Relaxed point defects in Li2PSe3 (C2/m)

Each is one defect in a periodic cell, named by the atoms that it adds and removes. Nearby atoms may have rearranged, and its site needn't be the most stable one. Unless it was free, the lattice is the bulk crystal's, which may come from another functional.

One P vacancy (Li16P7Se24, charge +1), loosely relaxed in r2SCAN+rVV10:
47
Lattice="-5.2609 -5.6064 6.8777 -5.2609 5.6064 6.8777 -7.7491 -5.6064 -7.1123" pbc="T T T"
Se -7.967 -5.578 -5.814
Li -8.479 -3.528 -3.437
Se -7.698 -5.653 -1.971
Se -10.837 -7.441 -1.94
Se -10.768 -3.726 -1.937
Se -7.615 -1.79 -1.728
P -9.799 -5.603 -1.363
Li -6.547 -3.745 -0.149
Li -3.439 -2.065 -0.13
Li -9.839 -1.901 -0.09
P -9.8 -5.595 0.899
P -6.504 -0.019 1.051
Se -11.966 -9.279 1.479
Se -8.858 -7.487 1.503
Se -11.909 -5.525 1.539
Se -8.737 -3.771 1.48
Se -12.137 -1.985 1.473
Se -5.484 -1.882 1.567
Se -8.615 0.016 1.652
Li -10.861 -7.33 3.308
Li -10.735 -3.716 3.312
Li -7.576 -1.834 3.337
Li -7.533 1.839 3.337
Li -4.337 -3.738 3.396
Li -13.935 -2.283 3.422
Se -16.287 -5.608 4.958
Se -9.674 -5.616 5.053
Se -9.642 -1.805 5.101
Se -6.463 -0.007 5.065
Se -9.613 1.829 5.093
Se -12.769 -3.71 5.207
Se -6.4 -3.719 5.241
Se -6.428 3.796 5.229
P -11.773 -5.597 5.691
P -8.568 0.005 5.691
Li -15.075 -3.705 6.643
Li -8.693 -3.558 6.685
Li -5.315 1.869 6.761
Li -11.773 -1.899 6.903
Li -5.295 -1.84 6.898
P -8.598 -0.015 7.936
Se -10.662 -3.824 8.491
Se -7.53 -1.833 8.509
Se -7.514 1.798 8.499
Se -10.692 -0.008 8.59
Li -9.61 -1.855 10.295
P -10.642 0.029 12.617

One P vacancy (Li16P7Se24, charge +3), loosely relaxed in r2SCAN+rVV10:
47
Lattice="-5.2609 -5.6064 6.8777 -5.2609 5.6064 6.8777 -7.7491 -5.6064 -7.1123" pbc="T T T"
Se -8.225 -5.446 -5.821
Li -9.074 -3.14 -3.369
Se -7.902 -5.612 -2.037
Se -11.026 -7.421 -1.916
Se -10.989 -3.681 -1.703
Se -7.596 -1.871 -1.678
P -9.961 -5.594 -1.339
Li -6.512 -3.821 -0.178
Li -3.419 -2.088 -0.087
Li -9.739 -1.838 -0.124
P -9.971 -5.66 0.902
P -6.359 -0.044 1.022
Se -11.182 -9.124 1.457
Se -9.053 -7.706 1.465
Se -12.025 -5.716 1.606
Se -8.779 -3.967 1.556
Se -5.495 -1.971 1.554
Se -8.459 0.12 1.609
Se -11.427 -0.394 1.88
Li -10.669 -4.023 3.338
Li -7.509 -1.818 3.329
Li -4.378 -3.779 3.398
Li -7.413 1.852 3.404
Li -10.947 -7.491 3.476
Li -14.21 -2.2 3.536
Se -16.347 -5.681 4.984
Se -9.65 -5.745 5.011
Se -9.634 -1.801 5.021
Se -6.451 -0.031 5.049
Se -12.639 -3.711 5.075
Se -9.577 1.81 5.101
Se -6.428 -3.766 5.182
Se -6.442 3.731 5.325
P -11.736 -5.645 5.664
P -8.555 -0.02 5.676
Li -14.951 -3.803 6.202
Li -8.678 -3.642 6.537
Li -5.449 -1.793 6.729
Li -11.559 -2.004 6.804
Li -5.453 1.653 6.794
P -8.543 -0.052 7.934
Se -7.53 -1.932 8.44
Se -10.475 -3.888 8.454
Se -7.502 1.783 8.535
Se -10.654 -0.035 8.553
Li -9.715 -1.887 10.318
P -10.703 0.002 12.684

One P vacancy (Li16P7Se24, charge -1), loosely relaxed in r2SCAN+rVV10:
47
Lattice="-5.2609 -5.6064 6.8777 -5.2609 5.6064 6.8777 -7.7491 -5.6064 -7.1123" pbc="T T T"
Se -8.555 -5.646 -5.21
Li -8.523 -3.751 -3.243
Se -10.738 -7.465 -1.897
Se -10.776 -3.778 -1.893
Se -7.542 -1.845 -1.661
Se -7.615 -5.594 -1.591
P -9.786 -5.611 -1.202
Li -3.2 -2.006 -0.346
Li -9.877 -1.772 -0.283
Li -6.515 -3.647 0.04
P -9.87 -5.617 1.033
P -6.435 0.007 1.046
Se -12.376 -9.347 1.533
Se -12.269 -1.859 1.528
Se -8.902 -7.527 1.567
Se -11.994 -5.646 1.555
Se -8.944 -3.686 1.569
Se -5.338 -1.807 1.576
Se -8.555 0.006 1.651
Li -11.042 -7.649 3.191
Li -11.064 -3.636 3.196
Li -4.289 -3.886 3.399
Li -7.402 -2.012 3.363
Li -7.393 2.034 3.372
Li -13.719 -1.851 3.632
Se -16.103 -5.59 4.727
Se -9.672 -5.604 4.975
Se -6.315 -3.768 4.996
Se -9.637 -1.829 5.038
Se -6.484 0.009 5.014
Se -9.639 1.85 5.044
Se -6.278 3.757 5.017
Se -12.809 -3.765 5.219
P -8.597 0.009 5.596
P -11.723 -5.606 5.693
Li -8.475 -3.584 6.535
Li -15.124 -3.831 6.625
Li -5.41 -1.992 6.692
Li -5.393 1.993 6.747
Li -11.772 -1.944 6.914
P -8.561 0.014 7.834
Se -7.502 -1.818 8.407
Se -7.514 1.85 8.413
Se -10.595 -3.789 8.453
Se -10.655 0.012 8.5
Li -9.541 -1.682 10.274
P -10.473 0.011 12.714

One P vacancy (Li16P7Se24, charge -3), relaxed in r2SCAN+rVV10:
47
Lattice="-5.2609 -5.6064 6.8777 -5.2609 5.6064 6.8777 -7.7491 -5.6064 -7.1123" pbc="T T T"
Li -8.616 -4.06 -3.969
Se -10.711 -7.453 -1.946
Se -7.599 -5.612 -1.921
Se -10.704 -3.757 -1.95
Se -7.526 -1.844 -1.846
P -9.726 -5.607 -1.349
Li -13.002 -7.601 -0.222
Li -9.835 -1.841 -0.179
P -13.003 -0.006 -0.239
Li -6.51 -3.658 -0.128
Li -3.182 -1.844 -0.056
P -9.729 -5.604 0.91
P -6.535 0.001 1.014
Se -12.005 -9.459 1.219
Se -12.018 -1.776 1.207
Se -1.981 0.006 1.407
Se -8.73 -7.469 1.498
Se -11.843 -5.6 1.497
Se -8.726 -3.742 1.5
Se -5.504 -1.854 1.602
Se -8.627 0.017 1.6
Li -13.877 -1.532 2.907
Li -11.013 -7.697 2.988
Li -11.015 -3.495 2.983
Li -7.265 2.083 3.641
Li -4.386 -4.066 3.726
Li -7.253 -2.118 3.66
Se -9.645 -5.623 5.036
Se -12.771 -3.754 5.033
Se -9.549 -1.862 5.133
Se -6.429 -0.006 5.14
Se -9.545 1.861 5.137
Se -16.283 -5.612 5.219
Se -6.25 -3.838 5.431
Se -6.27 3.85 5.417
P -11.737 -5.608 5.622
P -8.543 -0.003 5.726
Li -15.091 -3.765 6.691
Li -8.44 -3.767 6.807
Li -11.763 -1.95 6.765
Li -5.27 1.993 6.857
P -8.549 -0.002 7.985
Se -10.746 -3.764 8.481
Se -7.574 -1.853 8.587
Se -10.676 0.004 8.554
Se -7.566 1.843 8.588
Li -9.663 -1.537 10.601

One P vacancy (Li16P7Se24, charge -5), loosely relaxed in r2SCAN+rVV10:
47
Lattice="-5.2609 -5.6064 6.8777 -5.2609 5.6064 6.8777 -7.7491 -5.6064 -7.1123" pbc="T T T"
Li -8.66 -4.121 -4.058
Se -10.74 -7.477 -1.918
Se -7.642 -5.61 -1.948
Se -10.739 -3.731 -1.915
Se -7.47 -1.86 -1.875
P -9.764 -5.604 -1.36
Li -12.997 -3.49 -0.246
Li -6.511 -3.672 -0.144
Li -9.931 -1.793 -0.146
Li -3.088 -1.791 -0.133
P -9.728 -5.605 0.891
P -6.561 0.002 0.996
Se -11.976 -9.386 1.363
Se -11.976 -1.82 1.369
Se -8.689 -7.447 1.466
Se -11.834 -5.603 1.478
Se -8.689 -3.762 1.467
Se -8.665 0.006 1.547
Se -2.206 0.006 1.516
Se -5.563 -1.863 1.598
Li -13.927 -1.48 2.82
Li -11.059 -7.709 2.908
Li -11.063 -3.498 2.906
Li -4.328 -4.101 3.736
Li -7.253 -2.111 3.678
Li -7.255 2.111 3.676
Se -12.73 -3.745 5.004
Se -16.087 -5.608 5.07
Se -9.626 -5.611 5.052
Se -9.583 -1.842 5.135
Se -6.437 -0.002 5.114
Se -9.582 1.843 5.136
Se -6.286 -3.781 5.23
Se -6.284 3.78 5.23
P -11.729 -5.607 5.611
P -8.539 0 5.709
Li -15.189 -3.81 6.726
Li -8.354 -3.815 6.741
Li -11.772 -1.932 6.738
Li -5.251 -2.112 6.862
P -8.529 0.002 7.96
Se -10.824 -3.741 8.476
Se -7.555 -1.875 8.52
Se -10.654 0.007 8.54
Se -7.55 1.875 8.522
Li -9.589 -1.509 10.614
P -10.527 0.004 13.69

One P vacancy (Li16P7Se24, charge +4, atomic moments summing to 0.6 μB), loosely relaxed in r2SCAN+rVV10:
47
Lattice="-5.2609 -5.6064 6.8777 -5.2609 5.6064 6.8777 -7.7491 -5.6064 -7.1123" pbc="T T T"
Se -8.134 -5.823 -5.64
Se -11.068 -7.444 -1.865
Se -7.787 -5.97 -1.928
Se -10.844 -3.706 -1.858
Se -7.461 -1.978 -1.78
P -9.91 -5.636 -1.436
Li -6.41 -3.86 -0.175
Li -9.517 -2.093 -0.113
Li -3.467 -2.071 -0.136
P -9.961 -5.543 0.823
Se -11.25 -8.781 0.974
P -6.445 -0.124 1.012
Se -9.186 -7.682 1.449
Se -11.998 -5.305 1.544
Se -8.567 -4.063 1.512
Se -5.462 -1.983 1.577
Se -8.586 -0.115 1.556
Se -11.598 0.61 2.572
Li -11.013 -7.164 3.276
Li -10.545 -3.872 3.316
Li -7.53 -1.928 3.327
Li -7.46 1.662 3.308
Li -4.428 -3.952 3.43
Li -14.294 -2.509 3.487
Li -14.734 -7.501 3.685
Se -16.265 -5.76 5.031
Se -9.604 -5.742 5.007
Se -9.661 -1.88 5.031
Se -6.473 -0.121 5.004
Se -9.592 1.762 4.964
Se -12.626 -3.795 5.059
Se -6.237 -3.8 5.395
Se -6.435 3.739 5.406
P -8.578 -0.077 5.624
P -11.692 -5.705 5.656
Li -14.718 -4.211 6.341
Li -8.643 -3.733 6.597
Li -5.388 1.701 6.644
Li -11.583 -2.075 6.81
Li -5.498 -1.606 6.902
P -8.593 -0.097 7.877
Se -7.604 -1.987 8.415
Se -7.534 1.733 8.447
Se -10.638 -3.911 8.453
Se -10.703 -0.058 8.501
Li -9.934 -1.958 10.267
P -10.596 -0.083 12.881

One P vacancy (Li16P7Se24, charge -2, atomic moments summing to 0.6 μB), loosely relaxed in r2SCAN+rVV10:
47
Lattice="-5.2609 -5.6064 6.8777 -5.2609 5.6064 6.8777 -7.7491 -5.6064 -7.1123" pbc="T T T"
Se -8.949 -6.192 -5.24
Li -8.507 -4.121 -3.568
Se -10.729 -3.803 -1.998
Se -10.77 -7.482 -1.802
Se -7.52 -1.823 -1.769
Se -7.611 -5.662 -1.675
P -9.768 -5.613 -1.23
Li -9.879 -1.73 -0.406
Li -3.03 -1.908 -0.276
Li -6.509 -3.626 -0.049
P -9.853 -5.535 1.008
P -6.443 0.002 1.035
Se -12.275 -9.318 1.433
Se -11.973 -5.594 1.516
Se -8.987 -3.553 1.508
Se -12.184 -1.842 1.486
Se -8.814 -7.367 1.62
Se -5.336 -1.809 1.558
Se -8.556 -0.014 1.652
Li -11.158 -7.709 2.989
Li -11.144 -3.625 3.16
Li -4.343 -3.843 3.435
Li -7.4 -1.981 3.385
Li -7.364 1.999 3.44
Li -13.882 -2.09 3.584
Se -16.117 -5.483 4.798
Se -9.643 -5.537 5.019
Se -6.353 -3.774 5.045
Se -6.454 0.019 5.048
Se -6.173 3.736 5.03
Se -9.616 -1.784 5.071
Se -9.569 1.915 5.074
Se -12.797 -3.742 5.249
P -8.565 0.053 5.633
P -11.713 -5.602 5.677
Li -8.481 -3.54 6.603
Li -5.346 -2.04 6.796
Li -5.299 1.986 6.809
Li -15.32 -3.776 6.875
Li -11.77 -1.914 6.904
P -8.541 0.026 7.871
Se -10.641 -3.774 8.48
Se -7.458 -1.789 8.452
Se -10.65 0.017 8.505
Se -7.547 1.894 8.462
Li -9.477 -1.586 10.325
P -10.479 0.039 12.828

One P vacancy (Li16P7Se24, charge -4, atomic moments summing to 0.6 μB), relaxed in r2SCAN+rVV10:
47
Lattice="-5.2609 -5.6064 6.8777 -5.2609 5.6064 6.8777 -7.7491 -5.6064 -7.1123" pbc="T T T"
Li -8.651 -4.089 -4.01
Se -10.719 -7.462 -1.944
Se -7.614 -5.61 -1.945
Se -10.715 -3.744 -1.943
Se -7.495 -1.851 -1.876
P -9.736 -5.604 -1.364
Li -9.878 -1.821 -0.159
Li -6.512 -3.658 -0.146
Li -3.14 -1.824 -0.118
P -9.729 -5.604 0.892
P -6.55 0.002 0.992
Se -12.004 -9.415 1.284
Se -12.009 -1.799 1.28
Se -2.082 0.005 1.44
Se -8.708 -7.458 1.472
Se -11.839 -5.602 1.474
Se -8.708 -3.752 1.474
Se -5.533 -1.854 1.592
Se -8.65 0.01 1.551
Li -11.042 -7.733 2.917
Li -11.045 -3.47 2.915
Li -13.915 -1.512 2.866
Li -4.356 -4.085 3.72
Li -7.25 -2.132 3.671
Li -7.251 2.128 3.67
Se -9.63 -5.614 5.043
Se -12.749 -3.751 5.002
Se -9.573 -1.852 5.121
Se -6.439 -0.003 5.116
Se -9.572 1.853 5.123
Se -16.198 -5.608 5.151
Se -6.268 -3.802 5.313
Se -6.271 3.809 5.309
P -11.731 -5.607 5.603
P -8.548 0 5.702
Li -15.139 -3.78 6.713
Li -11.77 -1.947 6.738
P -5.268 -5.604 6.845
Li -8.403 -3.783 6.753
Li -5.26 2.046 6.849
Li -5.258 -2.043 6.859
P -8.552 0.001 7.958
Se -10.787 -3.753 8.471
Se -7.57 -1.858 8.539
Se -10.674 0.007 8.537
Se -7.565 1.856 8.54
Li -9.618 -1.522 10.597

One Se vacancy (Li16P8Se23, charge +2), loosely relaxed in r2SCAN+rVV10:
47
Lattice="-5.2609 -5.6064 6.8777 -5.2609 5.6064 6.8777 -7.7491 -5.6064 -7.1123" pbc="T T T"
P -8.093 -6.032 -6.129
Li -8.9 -3.493 -3.415
Se -7.725 -5.56 -1.998
Se -10.84 -7.485 -1.759
Se -10.89 -3.759 -1.823
Se -7.427 -1.886 -1.83
P -9.797 -5.6 -1.298
Li -9.641 -1.937 -0.281
Li -3.371 -2.017 -0.165
Li -6.46 -3.735 -0.081
P -9.73 -5.588 0.941
P -6.458 -0.021 1.003
Se -8.732 -7.465 1.497
Se -8.703 -3.718 1.472
Se -11.818 -5.547 1.606
Se -5.411 -1.858 1.575
Se -12.037 -1.824 1.569
Se -8.589 -0.052 1.565
Se -2.195 0.152 1.815
Li -10.646 -7.31 3.298
Li -7.536 -1.934 3.344
Li -7.587 1.778 3.28
Li -10.537 -3.867 3.371
Li -4.219 -3.699 3.435
Li -14.1 -1.969 3.405
Se -16.198 -5.621 5.013
Se -12.66 -3.73 5.044
Se -6.442 -0.024 5.026
Se -9.587 -5.641 5.065
Se -9.617 -1.839 5.141
Se -9.595 1.794 5.094
Se -6.356 3.791 5.091
Se -6.256 -3.674 5.297
P -11.708 -5.614 5.637
P -8.538 -0.022 5.685
Li -14.757 -3.663 6.575
Li -5.337 1.79 6.746
Li -8.594 -3.659 6.753
Li -11.731 -1.867 6.831
Li -5.3 -1.588 6.837
P -8.476 0.005 7.937
Se -10.725 -3.771 8.474
Se -7.452 -1.883 8.475
Se -7.42 1.849 8.478
Se -10.559 0.023 8.615
Li -9.47 -1.847 10.259
P -10.579 0.02 12.572

One Se vacancy (Li16P8Se23, charge -2), relaxed in r2SCAN+rVV10:
47
Lattice="-5.2609 -5.6064 6.8777 -5.2609 5.6064 6.8777 -7.7491 -5.6064 -7.1123" pbc="T T T"
P -7.579 -5.456 -5.835
Li -9.031 -4.024 -3.599
Se -7.638 -2.221 -2.553
Se -7.728 -5.794 -1.946
Se -10.961 -3.946 -1.872
Se -10.87 -7.602 -1.726
P -9.815 -5.721 -1.3
Li -6.646 -3.536 -0.454
Li -9.665 -1.988 -0.475
Li -13.014 -3.619 -0.106
Li -3.34 -1.833 -0.107
P -9.73 -5.614 0.924
P -6.371 0.235 0.959
Se -8.652 -3.762 1.404
Se -11.866 -1.825 1.448
Se -8.777 -7.527 1.498
Se -11.819 -5.572 1.555
Se -5.53 -1.776 1.581
Se -8.54 0.146 1.624
Se -2.036 -0.102 1.737
Li -10.753 -7.38 3.203
Li -13.881 -2.107 3.221
Li -10.737 -3.819 3.349
Li -7.515 -1.669 3.286
Li -4.351 -3.612 3.398
Li -7.513 1.903 3.376
Se -16.152 -5.554 4.95
Se -9.799 -5.758 5.01
Se -12.73 -3.81 5.012
Se -6.436 0.069 5.12
Se -9.584 1.832 5.117
Se -9.503 -1.911 5.216
Se -6.319 -3.749 5.335
Se -6.208 3.797 5.264
P -11.983 -5.908 5.644
P -8.544 0.002 5.734
Li -14.755 -3.768 6.555
Li -5.339 -1.661 6.79
Li -11.715 -2.052 6.872
Li -8.488 -3.69 7.102
P -8.502 0.05 7.97
Se -7.526 1.961 8.467
Se -7.367 -1.708 8.624
Se -10.6 0.091 8.584
Se -10.63 -3.564 8.8
Li -9.521 -1.69 10.353
P -10.487 0.041 12.819

One Se vacancy (Li16P8Se23, charge +1, atomic moments summing to 0.6 μB), loosely relaxed in r2SCAN+rVV10:
47
Lattice="-5.2609 -5.6064 6.8777 -5.2609 5.6064 6.8777 -7.7491 -5.6064 -7.1123" pbc="T T T"
P -7.767 -5.636 -5.959
Li -9.014 -3.631 -3.525
Se -7.721 -5.556 -1.971
Se -10.818 -7.499 -1.798
Se -10.901 -3.779 -1.805
Se -7.474 -1.889 -1.842
P -9.805 -5.615 -1.291
Li -9.736 -1.927 -0.218
Li -6.47 -3.719 -0.104
Li -3.273 -1.932 -0.106
P -9.736 -5.624 0.947
P -6.488 -0.016 0.988
Se -8.76 -7.52 1.485
Se -8.701 -3.765 1.487
Se -12.012 -1.863 1.499
Se -11.833 -5.596 1.59
Se -5.441 -1.852 1.564
Se -8.61 -0.045 1.582
Se -2.117 0.1 1.782
Li -10.679 -7.348 3.299
Li -10.666 -3.787 3.3
Li -14.074 -1.833 3.262
Li -7.541 1.815 3.318
Li -7.508 -1.942 3.363
Li -4.235 -3.754 3.458
Se -16.161 -5.638 4.964
Se -9.624 -5.626 5.026
Se -12.722 -3.75 5.026
Se -6.438 -0.006 5.042
Se -9.579 -1.859 5.149
Se -9.568 1.823 5.124
Se -6.32 3.787 5.164
Se -6.233 -3.709 5.282
P -11.741 -5.621 5.618
P -8.536 -0.018 5.694
Li -14.819 -3.738 6.548
Li -8.521 -3.72 6.781
Li -11.746 -1.899 6.797
Li -5.309 -1.662 6.79
Li -5.34 1.859 6.796
P -8.481 0.002 7.943
Se -10.732 -3.775 8.445
Se -7.473 -1.891 8.481
Se -7.442 1.854 8.503
Se -10.577 0.025 8.59
Li -9.53 -1.813 10.293
P -10.529 -0.006 12.679

One interstitial P atom (Li16P9Se24, charge +1), relaxed in r2SCAN+rVV10:
49
Lattice="-5.2609 -5.6064 6.8777 -5.2609 5.6064 6.8777 -7.7491 -5.6064 -7.1123" pbc="T T T"
P -7.745 -5.671 -6.06
Li -8.799 -3.868 -3.708
Se -10.798 -7.51 -1.923
Se -7.652 -5.66 -1.923
Se -10.782 -3.823 -1.927
Se -7.563 -1.848 -1.585
P -9.757 -5.669 -1.347
Li -12.936 -3.782 -0.317
Li -9.819 -2.009 -0.22
Li -6.563 -3.765 -0.008
Li -3.287 -1.952 0.025
P -9.808 -5.679 0.887
P -6.061 0.143 1.234
Se -12.054 -9.377 1.379
Se -11.928 -5.699 1.449
Se -12.044 -1.954 1.374
Se -8.785 -7.54 1.462
Se -8.834 -3.83 1.515
Se -2.091 -0.037 1.637
Se -5.424 -1.906 1.681
Se -9.327 -0.356 1.965
P -7.69 0.9 2.507
Li -14.026 -1.845 3.196
Li -11.137 -7.459 3.272
Li -10.924 -3.87 3.286
Li -4.062 -3.796 3.344
Li -7.63 -2.145 3.264
Li -8.255 -7.728 3.853
Se -6.592 -0.004 4.712
Se -16.104 -5.694 4.884
Se -9.729 -5.615 5.008
Se -6.195 -3.828 5.033
Se -9.613 -1.899 5.114
Se -6.154 3.639 5.11
Se -9.741 1.86 5.175
Se -12.811 -3.774 5.263
P -8.651 0 5.585
P -11.786 -5.608 5.854
Li -8.267 -3.746 6.588
Li -15.118 -3.81 6.658
Li -5.183 -2.023 6.763
Li -11.691 -1.914 6.859
P -8.42 -0.006 7.827
Se -10.11 -3.692 8.283
Se -7.323 -1.821 8.336
Se -7.358 1.825 8.356
Se -10.501 0.014 8.539
Li -9.469 -1.91 10.177
P -10.469 -0.065 12.563

One interstitial P atom (Li16P9Se24, charge +3), relaxed in r2SCAN+rVV10:
49
Lattice="-5.2609 -5.6064 6.8777 -5.2609 5.6064 6.8777 -7.7491 -5.6064 -7.1123" pbc="T T T"
P -7.703 -5.534 -6.012
Li -8.764 -3.685 -3.669
Se -10.829 -7.377 -1.991
Se -7.684 -5.514 -1.936
Se -10.901 -3.749 -1.89
Se -7.532 -1.877 -1.691
P -9.798 -5.556 -1.359
Li -12.932 -7.486 -0.286
Li -9.827 -1.906 -0.319
Li -2.941 -1.928 -0.158
Li -6.486 -3.765 -0.068
Li -12.799 -3.556 -0.057
P -9.83 -5.638 0.88
P -6.406 0.224 0.961
Se -11.97 -9.275 1.403
Se -8.73 -7.448 1.417
Se -11.928 -5.695 1.493
Se -8.874 -3.745 1.491
Se -11.814 -1.681 1.48
Se -2.067 0.015 1.673
Se -5.474 -1.675 1.759
Se -8.493 -0.064 1.79
Li -11.238 -3.765 3.026
Li -13.997 -1.714 3.196
P -7.331 -1.563 3.205
Li -10.814 -7.571 3.27
Li -3.989 -3.847 3.39
Li -7.56 2.378 3.363
Li -8.281 -4.013 3.904
Se -6.498 -0.081 4.828
Se -16.047 -5.556 4.926
Se -9.687 -1.785 5.042
Se -9.667 -5.752 5.109
Se -12.826 -3.744 5.08
Se -6.139 -3.716 5.125
Se -9.524 1.949 5.153
Se -6.132 3.762 5.15
P -11.806 -5.594 5.616
P -8.631 0.024 5.643
Li -15.192 -3.527 6.54
Li -11.872 -1.736 6.705
Li -8.511 -3.672 6.897
P -8.417 0.016 7.878
Se -10.757 -3.536 8.432
Se -7.389 -1.838 8.382
Se -7.365 1.867 8.401
Se -10.507 0.053 8.55
Li -9.278 -1.784 10.285
P -10.408 0.015 12.615

One interstitial P atom (Li16P9Se24, charge +5), loosely relaxed in r2SCAN+rVV10:
49
Lattice="-5.2609 -5.6064 6.8777 -5.2609 5.6064 6.8777 -7.7491 -5.6064 -7.1123" pbc="T T T"
P -7.669 -5.681 -6.036
Li -8.785 -3.797 -3.628
Se -11.013 -7.401 -1.953
Se -7.762 -5.703 -1.963
Se -10.838 -3.775 -1.977
Se -7.517 -1.875 -1.708
P -9.867 -5.633 -1.374
Li -9.788 -2.05 -0.409
Li -6.589 -3.867 -0.178
Li -12.826 -7.537 -0.091
Li -3.167 -1.821 0.012
P -9.881 -5.613 0.854
P -6.179 -0.148 1.127
Se -12 -5.544 1.439
Se -8.823 -3.792 1.44
Se -11.646 -9.549 1.461
Se -8.94 -7.515 1.455
Se -11.674 -1.833 1.502
Se -5.376 -2.077 1.596
Se -1.994 -0.046 1.711
P -7.296 1.043 2.61
Se -10.451 -0.116 3.003
Li -11.202 -7.302 3.124
Li -10.943 -3.994 3.267
Li -14.116 -1.963 3.288
Li -3.967 -3.852 3.377
Li -7.445 -2.77 3.371
Li -8.221 -7.284 3.817
Se -6.536 -0.057 4.547
Se -16.007 -5.698 4.884
Se -9.641 -1.851 4.948
Se -9.695 1.804 4.932
Se -9.682 -5.536 5.085
Se -6.049 -3.786 5.249
Se -6.13 3.672 5.161
Se -12.748 -3.743 5.252
P -8.579 0.007 5.524
P -11.796 -5.633 5.754
Li -15.114 -3.623 6.343
Li -8.216 -3.932 6.63
Li -5.182 1.664 6.633
Li -11.845 -1.769 6.798
P -8.401 -0.029 7.774
Se -7.45 -1.956 8.211
Se -7.333 1.799 8.274
Se -10.489 0 8.463
Se -10.566 -3.752 8.58
Li -9.278 -1.803 10.23
P -10.356 -0.088 12.595

One interstitial P atom (Li16P9Se24, charge -1), loosely relaxed in r2SCAN+rVV10:
49
Lattice="-5.2609 -5.6064 6.8777 -5.2609 5.6064 6.8777 -7.7491 -5.6064 -7.1123" pbc="T T T"
P -7.706 -5.586 -5.931
Li -8.741 -3.766 -3.585
Se -7.627 -5.583 -1.896
Se -10.775 -3.739 -1.82
Se -10.787 -7.439 -1.704
Se -7.387 -1.868 -1.701
P -9.726 -5.586 -1.242
Li -9.672 -1.816 -0.255
Li -3.318 -1.927 -0.214
Li -13.003 -7.457 -0.148
Li -12.968 -3.687 -0.148
Li -6.459 -3.701 0.005
P -9.642 -5.567 0.985
P -6.384 -0.076 1.172
Se -11.846 -1.789 1.446
Se -11.991 -9.308 1.534
Se -8.683 -3.668 1.513
Se -8.591 -7.393 1.584
Se -11.728 -5.52 1.692
Se -5.307 -1.903 1.707
Se -8.504 -0.126 1.751
Se -2.055 -0.041 1.829
Li -13.974 -1.8 3.322
Li -10.65 -7.324 3.36
Li -10.984 -3.677 3.418
Li -7.457 -2.048 3.417
Li -7.494 1.812 3.413
Li -4.262 -3.66 3.506
Se -13.768 -4.286 3.662
Se -16.129 -5.398 4.862
Se -6.421 -0.042 5.111
Se -9.627 1.735 5.063
Se -9.555 -5.637 5.16
Se -9.555 -1.968 5.165
Se -6.258 3.742 5.248
Se -6.328 -3.737 5.31
P -12.651 -3.795 5.503
P -8.551 -0.083 5.652
P -11.656 -5.629 5.84
Li -11.698 -1.775 6.778
Li -14.921 -3.701 6.884
Li -8.489 -3.749 6.927
P -8.545 -0.004 7.876
Se -7.619 1.913 8.295
Se -7.463 -1.793 8.532
Se -10.698 -3.767 8.58
Se -10.629 -0.042 8.559
Li -9.451 -1.727 10.373
P -10.526 0.012 12.703

One interstitial P atom (Li16P9Se24, charge -3), loosely relaxed in r2SCAN+rVV10:
49
Lattice="-5.2609 -5.6064 6.8777 -5.2609 5.6064 6.8777 -7.7491 -5.6064 -7.1123" pbc="T T T"
P -7.678 -5.567 -6.036
Li -8.785 -3.518 -3.68
Se -7.649 -1.847 -1.956
Se -10.846 -7.318 -1.912
Se -7.668 -5.487 -1.943
Se -10.731 -3.687 -1.626
P -9.731 -5.577 -1.223
Li -12.934 -7.468 -0.298
Li -9.618 -1.982 -0.133
Li -6.434 -3.565 0.099
Li -3.451 -1.838 0.112
P -6.529 -0.324 0.784
P -9.651 -5.74 0.992
Se -11.844 -9.339 1.351
Se -11.975 -1.838 1.369
Se -11.802 -5.706 1.508
Se -8.694 -0.299 1.491
Se -8.655 -3.865 1.599
Se -2.047 0.24 1.776
Se -5.332 -2.02 1.983
Se -4.535 1.443 2.878
Li -7.874 1.616 3.047
Li -10.809 -3.839 3.194
Li -14.072 -1.628 3.154
Li -7.479 -1.805 3.332
Li -10.891 -7.412 3.358
Li -4.404 -3.884 3.357
Se -13.04 -3.595 4.423
Se -16.23 -5.603 4.806
Se -6.555 0.181 4.895
Se -9.874 -5.573 4.972
Se -9.598 -1.845 5.067
Se -6.348 -3.711 5.234
Se -9.691 1.91 5.162
Se -6.428 3.855 5.196
P -12.073 -5.435 5.543
P -8.618 0.04 5.653
Li -11.939 -2.024 6.248
Li -14.882 -3.699 6.483
Li -5.337 1.934 6.748
Li -8.797 -3.699 6.873
P -8.5 0.015 7.878
P -11.21 -3.864 8.062
Se -13.694 -1.976 8.261
Se -7.381 -1.805 8.32
Se -7.423 1.833 8.42
Se -10.588 -0.115 8.515
Li -9.605 -1.765 10.253
P -10.577 0.039 12.616

One interstitial P atom (Li16P9Se24, charge +2, atomic moments summing to 0.6 μB), relaxed in r2SCAN+rVV10:
49
Lattice="-5.2609 -5.6064 6.8777 -5.2609 5.6064 6.8777 -7.7491 -5.6064 -7.1123" pbc="T T T"
P -7.701 -5.55 -5.998
Li -8.777 -3.667 -3.659
Se -10.802 -7.399 -1.946
Se -7.677 -5.513 -1.931
Se -10.863 -3.724 -1.875
Se -7.512 -1.858 -1.726
P -9.79 -5.552 -1.349
Li -12.949 -7.495 -0.299
Li -9.767 -1.818 -0.266
Li -2.972 -1.927 -0.157
Li -12.813 -3.558 -0.065
Li -6.485 -3.713 -0.028
P -9.802 -5.601 0.889
P -6.563 0.273 0.935
Se -11.982 -9.277 1.4
Se -8.734 -7.415 1.448
Se -11.905 -5.65 1.495
Se -8.848 -3.696 1.496
Se -11.834 -1.708 1.493
Se -8.633 0.166 1.584
Se -2.07 0.013 1.68
Se -5.498 -1.622 1.767
Li -11.131 -3.725 3.046
Li -14.002 -1.73 3.202
Li -10.804 -7.543 3.261
P -7.139 -1.697 3.315
Li -7.58 2.145 3.295
Li -4.058 -3.84 3.373
Li -8.277 -3.995 3.908
Se -16.054 -5.598 4.907
Se -6.491 -0.073 4.869
Se -12.799 -3.719 4.989
Se -9.655 -5.739 5.102
Se -6.12 -3.764 5.071
Se -9.7 -1.83 5.111
Se -9.547 1.918 5.154
Se -6.169 3.736 5.156
P -11.799 -5.562 5.6
P -8.641 -0.009 5.636
Li -15.064 -3.618 6.601
Li -11.863 -1.75 6.712
Li -8.531 -3.662 6.899
P -8.431 0.012 7.874
Se -10.768 -3.542 8.393
Se -7.389 -1.834 8.395
Se -7.387 1.866 8.408
Se -10.516 0.046 8.556
Li -9.353 -1.816 10.262
P -10.401 -0.035 12.639
